Relaxed structures from a DFT study of an O vacancy near the interface of monoclinic HfO2(001) on amorphous SiO2

They can include metastable forms and reference structures, such as a clean host or a free molecule. Learned potentials proposed many of the starting structures, and made any amorphous part.

A reaction's end (HHf50O177Si39, net moment 1 μB), relaxed in HSE06:
267
Lattice="11.4649 0 0 0.1224 11.5557 0 0 0 26.6217" pbc="T T T"
O 10.505 1.822 0.119
O 0.513 4.078 0.071
O 2.888 8.642 0.107
O 7.944 8.817 0.096
O 3.459 11.327 0.095
O 1.186 6.735 0.233
O 6.187 4.152 0.319
O 2.793 2.302 0.517
O 9.629 5.317 0.506
O 0.6 9.311 0.526
O 7.47 0.256 0.627
Hf 5.704 11.404 0.672
O 5.461 7.019 0.768
Hf 3.553 6.786 0.973
Hf 10.006 9.017 0.977
Hf 0.794 2.238 1.23
Hf 7.78 4.492 1.265
Hf 9.135 0.791 1.417
Hf 4.746 3.197 1.392
Hf 0.133 5.59 1.593
Hf 2.419 10.106 1.56
Hf 6.83 7.996 1.679
O 1.207 0.321 1.783
O 8.33 2.69 1.828
O 3.637 4.905 1.772
O 5.866 9.737 1.891
O 10.637 7.358 2.012
O 5.486 1.457 2.367
O 10.141 10.696 2.408
O 7.756 6.177 2.473
O 0.921 3.784 2.551
O 3.298 8.365 2.581
O 10.836 1.754 2.745
O 8.626 8.678 2.721
O 6.319 4.026 2.836
O 1.69 6.276 2.827
O 3.87 10.97 2.789
O 3.559 2.861 3.227
O 10.326 5.122 3.226
O 8.157 0.566 3.291
O 1.262 9.747 3.278
O 5.901 7.593 3.496
Hf 0.232 0.012 3.659
Hf 7.165 2.302 3.696
Hf 2.641 4.626 3.699
Hf 9.507 6.982 3.716
Hf 4.855 9.361 3.751
Hf 3.989 1.065 4.031
Hf 1.785 7.942 4.138
Hf 8.684 10.31 4.106
Hf 10.875 3.364 4.162
Hf 6.332 5.702 4.183
O 1.954 0.805 4.411
O 8.873 3.049 4.52
O 4.338 5.404 4.487
O 6.673 10.04 4.467
O 11.241 7.568 4.574
O 5.88 1.333 5.04
O 1.322 3.655 5.103
O 8.234 5.949 5.124
O 10.564 10.569 5.055
O 3.661 8.268 5.166
O 11.172 1.484 5.333
O 6.627 3.799 5.392
O 2.087 6.096 5.42
O 8.973 8.403 5.376
O 4.4 10.739 5.351
O 3.615 2.07 5.896
O 1.383 8.989 5.922
O 8.3 11.322 5.925
O 10.518 4.408 5.958
O 5.977 6.619 6.052
Hf 1.614 1.761 6.28
Hf 10.874 8.644 6.346
Hf 6.304 10.983 6.298
Hf 8.502 4.079 6.352
Hf 3.949 6.385 6.38
Hf 9.924 0.44 6.715
Hf 5.336 2.773 6.716
Hf 3.129 9.676 6.747
Hf 0.792 5.092 6.791
Hf 7.719 7.371 6.797
O 2.158 11.466 7.037
O 9.001 2.262 7.143
O 4.392 4.56 7.142
O 6.749 9.153 7.116
O 11.343 6.885 7.248
O 6.234 1.074 7.662
O 1.669 3.383 7.707
O 10.903 10.302 7.654
O 8.593 5.682 7.774
O 4.026 7.986 7.771
O 0.127 1.316 7.929
O 4.814 10.543 7.933
O 7.047 3.648 7.995
O 2.474 5.945 8.043
O 9.379 8.218 8.04
O 8.847 0.101 8.519
O 4.298 2.455 8.523
O 2.029 9.324 8.505
O 11.176 4.74 8.623
O 6.684 7.06 8.679
Hf 7.939 1.896 8.906
Hf 5.695 8.835 8.947
Hf 1.115 11.139 8.867
Hf 3.355 4.237 8.968
Hf 10.263 6.548 9.078
Hf 4.741 0.627 9.284
Hf 0.182 2.918 9.36
Hf 7.125 5.235 9.434
Hf 9.405 9.854 9.37
Hf 2.512 7.587 9.463
O 2.745 0.28 9.647
O 7.425 9.541 9.759
O 9.663 2.45 9.888
O 5.122 4.92 9.866
O 0.551 7.145 9.944
O 11.285 10.156 10.223
O 6.624 0.871 10.26
O 2.043 3.214 10.287
O 8.99 5.405 10.396
O 4.446 7.772 10.392
O 0.492 1.024 10.49
O 7.367 3.328 10.529
O 5.18 10.259 10.518
O 2.863 5.634 10.632
O 9.727 7.954 10.742
O 4.364 1.695 11.038
O 2.133 8.895 11.106
O 9.003 10.998 11.135
O 11.283 3.887 11.25
Hf 2.36 1.263 11.483
O 6.74 6.17 11.509
Hf 9.25 3.675 11.58
Hf 4.735 5.958 11.63
Hf 7.1 10.489 11.618
Hf 0.13 8.325 11.721
Hf 10.66 0.057 11.813
Hf 6.163 2.239 11.794
Hf 3.878 9.508 11.902
Hf 1.584 4.628 12.016
O 3.143 11.222 12.321
Hf 8.415 7.056 12.428
O 7.608 8.817 12.437
O 5.058 3.905 12.511
O 1.474 6.927 12.551
O 2.586 2.945 12.815
O 11.047 9.943 12.756
O 7.238 0.716 12.88
O 9.685 1.658 12.858
O 0.853 0.742 12.998
O 7.669 3.112 13.031
O 4.028 7.737 12.991
O 9.406 4.988 13.078
O 5.505 10.526 13.098
O 10.484 7.142 13.215
O 3.299 5.428 13.258
Si 4.027 3.145 13.539
O 4.807 1.636 13.584
O 0.515 4.837 13.64
Si 2.727 6.92 13.572
Si 8.273 1.745 13.661
Si 10.633 5.636 13.935
Si 5.043 0.086 14.221
O 1.718 9.837 14.154
Si 0.91 11.318 14.296
O 7.955 6.829 14.369
O 2.299 7.436 15.044
O 3.897 3.532 15.057
O 3.941 11.093 15.074
H 10.015 10.713 15.168
O 8.188 1.742 15.285
O 6.145 0.296 15.369
O 10.473 5.428 15.531
Si 1.608 8.849 15.453
O 1.51 0.437 15.623
O 11.517 8.697 15.805
Si 8.033 7.33 15.883
O 8.897 8.688 15.987
Si 10.193 9.604 16.102
Si 6.872 1.427 16.241
Si 2.872 11.157 16.264
O 6.568 7.66 16.447
O 5.969 2.771 16.476
Si 4.562 3.605 16.513
O 2.404 9.639 16.627
O 4.671 5.184 16.82
O 8.664 6.321 17.01
Si 10.13 5.66 17.09
O 3.48 2.967 17.518
O 3.35 0.33 17.557
O 10.366 10.235 17.57
O 7.183 0.763 17.68
O 11.3 6.617 17.695
O 4.407 7.751 17.691
Si 5.949 8.281 17.787
O 6.306 9.853 17.813
Si 4.02 6.186 17.926
O 2.421 6.04 17.997
O 10.092 4.402 18.148
Si 3.034 1.689 18.38
O 1.466 1.71 18.734
Si 7.012 11.042 18.664
Si 1.037 6.379 18.754
Si 10.063 10.559 19.108
O 6.506 7.679 19.196
O 4.738 5.713 19.298
O 8.452 10.652 19.311
O 10.714 0.366 19.479
O 1.242 7.7 19.632
O 3.957 1.7 19.686
Si 10.694 4.287 19.677
O 0.6 5.148 19.705
O 5.934 11.351 19.825
Si 0.378 1.43 19.906
Si 5.984 6.412 20.049
O 10.701 9.396 20.041
O 11.034 2.793 20.144
O 7.216 5.401 20.263
Si 0.694 8.893 20.541
O 1.812 10.073 20.474
Si 4.815 0.75 20.658
O 9.678 4.861 20.797
O 1.199 0.941 21.231
O 5.822 1.688 21.487
Si 8.229 5.004 21.461
O 5.393 6.806 21.509
O 3.818 11.493 21.536
Si 2.217 11.181 21.597
O 5.175 4.168 22.01
O 7.705 3.584 22.096
O 0.564 8.431 22.089
Si 6.218 2.975 22.353
Si 5.001 5.674 22.592
O 8.23 6.195 22.586
O 1.755 10.558 23.04
O 3.519 5.807 23.15
Si 0.769 9.301 23.433
O 6.057 2.441 23.882
O 6.001 5.821 23.853
Si 7.393 6.606 23.93
O 10.805 9.804 23.966
O 7.11 8.165 24.224
O 10.141 0.685 24.341
O 11.202 2.982 24.437
O 1.732 4.591 24.401
O 8.301 10.387 24.491
O 3.538 1.429 24.596
Si 3.222 5.141 24.601
O 1.351 8.38 24.62
O 10.761 5.519 24.76
Si 9.822 10.749 24.807
Si 4.824 2.415 24.903
O 4.179 3.881 24.963
Si 0.333 4.34 25.081
Si 11.093 1.603 25.219
O 8.194 6.033 25.215
Si 7.283 9.395 25.281
O 1.137 1.085 25.678
O 3.436 6.192 25.745
O 5.963 10.193 25.712
Si 9.704 6.224 25.752
Si 2.771 1.098 25.987
O 10.162 7.727 26.01
Si 1.39 8.212 26.216
O 5.231 1.821 26.373
O 9.979 10.753 26.424

A reaction's end (Hf50O177Si39), relaxed in HSE06:
266
Lattice="11.4649 0 0 0.1224 11.5557 0 0 0 26.6217" pbc="T T T"
O 10.497 1.852 0.117
O 0.534 4.096 0.058
O 2.873 8.656 0.083
O 7.945 8.858 0.122
O 3.452 11.336 0.1
O 1.176 6.751 0.211
O 6.15 4.165 0.313
O 2.781 2.309 0.519
O 9.643 5.308 0.545
O 0.588 9.321 0.502
O 7.457 0.281 0.624
Hf 5.691 11.425 0.677
O 5.453 7.039 0.77
Hf 3.543 6.8 0.952
Hf 10.002 9.031 0.981
Hf 0.784 2.248 1.229
Hf 7.751 4.506 1.252
Hf 9.124 0.807 1.415
Hf 4.721 3.208 1.389
Hf 0.131 5.603 1.59
Hf 2.402 10.111 1.552
Hf 6.821 8.013 1.687
O 1.192 0.329 1.787
O 8.31 2.705 1.822
O 3.613 4.918 1.763
O 5.853 9.755 1.895
O 10.634 7.373 2.019
O 5.467 1.466 2.362
O 10.127 10.708 2.412
O 0.908 3.793 2.548
O 7.743 6.185 2.47
O 3.282 8.376 2.568
O 10.823 1.761 2.749
O 8.618 8.684 2.737
O 6.302 4.038 2.83
O 1.677 6.289 2.827
O 3.847 10.977 2.793
O 3.544 2.87 3.234
O 10.331 5.135 3.24
O 8.143 0.574 3.292
O 1.241 9.75 3.273
O 5.888 7.603 3.499
Hf 0.214 0.015 3.662
Hf 7.146 2.31 3.69
Hf 2.622 4.636 3.699
Hf 9.497 6.984 3.722
Hf 4.834 9.368 3.75
Hf 3.968 1.069 4.033
Hf 1.765 7.948 4.136
Hf 8.668 10.319 4.112
Hf 10.86 3.369 4.164
Hf 6.317 5.709 4.18
O 1.934 0.807 4.417
O 8.856 3.054 4.516
O 4.322 5.415 4.48
O 6.657 10.046 4.468
O 11.226 7.57 4.587
O 5.861 1.335 5.036
O 1.306 3.654 5.104
O 8.217 5.949 5.124
O 10.548 10.569 5.065
O 3.639 8.269 5.162
O 11.152 1.481 5.351
O 6.606 3.798 5.387
O 2.066 6.094 5.417
O 8.959 8.402 5.397
O 4.379 10.735 5.358
O 3.595 2.053 5.909
O 1.363 8.984 5.93
O 8.284 11.316 5.939
O 10.498 4.404 5.964
O 5.959 6.614 6.057
Hf 1.594 1.75 6.29
Hf 8.483 4.072 6.349
Hf 6.285 10.975 6.3
Hf 3.929 6.38 6.376
Hf 10.856 8.638 6.363
Hf 9.908 0.429 6.731
Hf 5.319 2.769 6.715
Hf 0.773 5.086 6.79
Hf 7.699 7.368 6.805
Hf 3.105 9.67 6.753
O 2.123 11.451 7.044
O 8.978 2.249 7.145
O 4.356 4.547 7.126
O 6.721 9.147 7.12
O 11.326 6.882 7.267
O 6.21 1.063 7.659
O 1.644 3.373 7.708
O 10.883 10.287 7.677
O 8.57 5.673 7.772
O 3.999 7.975 7.772
O 4.784 10.531 7.939
O 0.103 1.298 7.964
O 7.025 3.638 7.987
O 2.444 5.936 8.038
O 9.357 8.205 8.079
O 8.833 0.089 8.55
O 4.293 2.454 8.539
O 2.008 9.316 8.527
O 11.156 4.731 8.622
O 6.669 7.06 8.686
Hf 7.911 1.885 8.906
Hf 1.087 11.121 8.889
Hf 3.326 4.229 8.962
Hf 5.663 8.825 8.955
Hf 10.244 6.533 9.097
Hf 4.708 0.611 9.275
Hf 0.155 2.915 9.367
Hf 7.114 5.226 9.422
Hf 9.376 9.842 9.411
Hf 2.485 7.56 9.47
O 2.702 0.305 9.635
O 5.105 4.93 9.824
O 7.385 9.549 9.762
O 9.637 2.433 9.887
O 0.52 7.117 9.99
O 6.588 0.856 10.253
O 2.015 3.208 10.289
O 11.263 10.165 10.267
O 8.973 5.395 10.386
O 4.417 7.762 10.393
O 7.341 3.314 10.524
O 5.117 10.239 10.537
O 0.476 1.041 10.571
O 2.841 5.615 10.618
O 9.715 7.947 10.811
O 4.316 1.627 11.051
O 2.102 8.816 11.132
O 11.238 3.885 11.239
O 8.965 10.923 11.2
Hf 2.347 1.233 11.508
O 6.735 6.141 11.511
Hf 9.205 3.654 11.584
Hf 4.731 5.935 11.598
Hf 7.037 10.465 11.636
Hf 10.627 0.071 11.822
Hf 6.121 2.218 11.786
Hf 0.145 8.264 11.795
Hf 3.835 9.46 11.937
Hf 1.535 4.601 12.005
O 2.934 11.126 12.287
O 5.022 3.899 12.416
Hf 8.408 7.054 12.429
O 7.473 8.767 12.423
O 1.487 6.817 12.576
O 9.605 1.696 12.782
O 2.535 2.901 12.825
O 11.03 9.916 12.844
O 7.187 0.689 12.872
O 7.592 3.1 13.046
O 4.013 7.648 12.991
O 9.355 4.976 13.077
O 5.381 10.563 13.105
O 3.307 5.308 13.235
O 10.519 7.087 13.239
O 0.527 0.493 13.268
Si 3.986 3.225 13.505
O 4.813 1.707 13.55
Si 8.218 1.728 13.637
O 0.465 4.753 13.642
Si 2.746 6.796 13.594
Si 10.596 5.571 13.961
O 1.623 9.453 14.119
Si 4.952 0.16 14.211
Si 0.517 10.773 14.314
O 8.091 6.913 14.396
O 3.713 11.383 14.942
O 3.923 3.569 15.037
O 2.381 7.173 15.115
O 8.174 1.633 15.252
O 6.044 0.256 15.387
Si 1.742 8.613 15.528
O 10.415 5.324 15.554
O 9.145 9.009 15.556
O 1.281 11.49 15.678
Si 8.304 7.638 15.809
Si 10.564 9.728 15.897
O 0.246 8.538 16.114
Si 6.859 1.363 16.221
Si 2.741 11.069 16.18
O 6.008 2.735 16.421
O 6.853 7.912 16.442
Si 4.611 3.565 16.482
O 2.732 9.462 16.486
O 4.81 5.12 16.828
O 9.042 6.806 17.018
Si 10.268 5.764 17.106
O 10.361 10.445 17.342
O 3.166 0.28 17.479
O 3.519 2.913 17.457
O 0.175 6.449 17.604
O 4.614 7.665 17.639
O 7.191 0.762 17.675
Si 6.097 8.321 17.788
O 6.257 9.915 17.882
Si 4.228 6.122 17.959
O 2.653 5.947 18.16
Si 3.02 1.65 18.312
O 10.023 4.601 18.253
O 1.477 1.81 18.726
Si 7.065 11.057 18.69
Si 1.224 6.289 18.809
Si 10.139 10.579 18.924
O 6.663 7.722 19.2
O 8.536 10.624 19.223
O 4.997 5.675 19.303
O 10.768 0.357 19.419
O 4.003 1.595 19.573
Si 10.713 4.333 19.73
O 1.351 7.639 19.668
O 0.676 5.1 19.757
O 10.815 9.352 19.752
Si 0.382 1.459 19.865
O 6.071 11.376 19.923
O 10.977 2.79 20.086
Si 6.16 6.468 20.08
O 7.403 5.494 20.346
O 1.855 10.076 20.432
Si 0.738 8.89 20.451
Si 4.848 0.752 20.644
O 9.802 4.867 20.959
O 1.21 0.953 21.185
O 5.779 1.767 21.471
O 5.486 6.867 21.51
O 3.834 11.511 21.52
Si 8.332 5.019 21.574
Si 2.23 11.194 21.556
O 5.219 4.239 21.99
O 0.485 8.511 22.015
O 7.731 3.598 22.141
Si 6.223 3.022 22.353
Si 5.036 5.738 22.577
O 8.302 6.179 22.729
O 1.75 10.571 22.997
O 3.541 5.862 23.113
Si 0.743 9.33 23.385
O 6.033 2.475 23.877
O 5.994 5.854 23.875
Si 7.393 6.609 24.014
O 10.796 9.839 23.961
O 10.128 0.717 24.347
O 7.129 8.174 24.271
O 11.249 2.991 24.425
O 1.699 4.708 24.36
O 8.292 10.416 24.502
O 3.516 1.437 24.591
Si 3.213 5.191 24.558
O 1.322 8.398 24.578
O 10.696 5.499 24.772
Si 9.816 10.778 24.81
Si 4.793 2.438 24.889
O 4.125 3.896 24.919
Si 0.332 4.37 25.072
Si 11.095 1.624 25.219
O 8.135 6.031 25.34
Si 7.285 9.424 25.303
O 1.127 1.082 25.691
O 3.449 6.221 25.72
O 5.955 10.21 25.721
Si 9.681 6.217 25.794
Si 2.763 1.105 25.988
O 10.137 7.723 26.023
Si 1.377 8.226 26.18
O 5.203 1.843 26.361
O 9.974 10.776 26.429
